Relaxed crystal structures

RbMnCl3 (P63/mmc), relaxed in r2SCAN+U:
{"group": "P6_3/mmc", "cell": {"a": 7.183, "c": 17.869}, "sites": [["Rb", "2b", 0, 0, 0.25], ["Rb", "4f", "1/3", "2/3", 0.0867], ["Mn", "2a", 0, 0, 0], ["Mn", "4f", "1/3", "2/3", 0.8392], ["Cl", "6h", 0.5062, 0.0124, 0.25], ["Cl", "12k", 0.8341, 0.6682, 0.0819]]}

KMn4NCl6 (F-43m), relaxed in r2SCAN+U:
{"group": "F-43m", "cell": {"a": 10.579}, "sites": [["N", "4a", 0, 0, 0], ["K", "4b", 0.5, 0.5, 0.5], ["Mn", "16e", 0.1082, 0.1082, 0.1082], ["Cl", "24g", 0.9967, 0.25, 0.25]]}

KMn4NCl6 (Pma2), relaxed in r2SCAN+U:
{"group": "Pma2", "cell": {"a": 15.085, "b": 6.03, "c": 6.463}, "sites": [["K", "2b", 0, 0.5, 0.99], ["Mn", "2c", 0.25, 0.6574, 0.3885], ["Mn", "2c", 0.25, 0.0861, 0.0784], ["Mn", "4d", 0.1394, 0.0845, 0.5069], ["N", "2c", 0.25, 0.9854, 0.3703], ["Cl", "2a", 0, 0, 0.3355], ["Cl", "2c", 0.25, 0.4928, 0.0398], ["Cl", "4d", 0.1196, -0.0016, 0.8712], ["Cl", "4d", 0.1179, 0.4864, 0.5281]]}

KMn4NCl6 (Pma2), relaxed in HSE06:
{"group": "Pma2", "cell": {"a": 15.127, "b": 6.101, "c": 6.534}, "sites": [["K", "2b", 0, 0.5, 0.99], ["Mn", "2c", 0.25, 0.6539, 0.4142], ["Mn", "2c", 0.25, 0.0804, 0.1087], ["Mn", "4d", 0.1408, 0.0784, 0.5322], ["N", "2c", 0.25, 0.9771, 0.3957], ["Cl", "2a", 0, 0, 0.3688], ["Cl", "2c", 0.25, 0.4823, 0.074], ["Cl", "4d", 0.1221, 0.9961, 0.8945], ["Cl", "4d", 0.1207, 0.4761, 0.5548]]}

KMn4PCl6 (F-43m), relaxed in r2SCAN+U:
{"group": "F-43m", "cell": {"a": 11.302}, "sites": [["P", "4a", 0, 0, 0], ["K", "4b", 0.5, 0.5, 0.5], ["Mn", "16e", 0.1214, 0.1214, 0.1214], ["Cl", "24g", 0.0083, 0.25, 0.25]]}

Mn5CCl6 (F-43m), relaxed in r2SCAN+U:
{"group": "F-43m", "cell": {"a": 10.73}, "sites": [["C", "4a", 0, 0, 0], ["Mn", "4d", 0.75, 0.75, 0.75], ["Mn", "16e", 0.106, 0.106, 0.106], ["Cl", "24g", 0.9919, 0.25, 0.25]]}

Mn4NCl5 (P31m), relaxed in r2SCAN+U:
{"group": "P31m", "cell": {"a": 6.632, "c": 6.077}, "sites": [["N", "1a", 0, 0, 0], ["Mn", "1a", 0, 0, 0.6696], ["Mn", "3c", 0.2796, 0, 0.1138], ["Cl", "2b", "1/3", "2/3", 0.9979], ["Cl", "3c", 0.3312, 0, 0.5015]]}

KMn4NCl6 (P-421m), relaxed in r2SCAN+U:
{"group": "P-42_1m", "cell": {"a": 10.739, "c": 5.223}, "sites": [["N", "2a", 0, 0, 0], ["K", "2c", 0, 0.5, 0.1537], ["Mn", "8f", 0.1182, 0.0996, 0.21], ["Cl", "4e", 0.2213, 0.7213, 0.0012], ["Cl", "8f", 0.2489, -0.0189, 0.504]]}

KMn4NCl6 (Pm), relaxed in r2SCAN+U:
{"group": "Pm", "cell": {"a": 6.09, "b": 7.538, "c": 6.462, "beta": 91.43}, "sites": [["K", "1a", 0, 0, 0], ["Mn", "1b", 0.0987, 0.5, 0.4192], ["Mn", "1b", 0.5285, 0.5, 0.1131], ["Mn", "2c", 0.5248, 0.2788, 0.5375], ["N", "1b", 0.4229, 0.5, 0.4007], ["Cl", "1a", 0.4118, 0, 0.3786], ["Cl", "1b", 0.9303, 0.5, 0.0701], ["Cl", "2c", 0.4426, 0.2404, 0.9016], ["Cl", "2c", 0.9221, 0.2383, 0.5578]]}

KMn4NCl6 (P3), relaxed in r2SCAN+U:
{"group": "P3", "cell": {"a": 7.522, "c": 6.09}, "sites": [["K", "1a", 0, 0, 0], ["Mn", "1b", "1/3", "2/3", 0.0961], ["Mn", "3d", 0.0449, 0.4944, 0.5212], ["N", "1b", "1/3", "2/3", 0.4205], ["Cl", "3d", 0.0088, 0.4337, 0.9196], ["Cl", "3d", 0.3197, 0.1851, 0.4292]]}
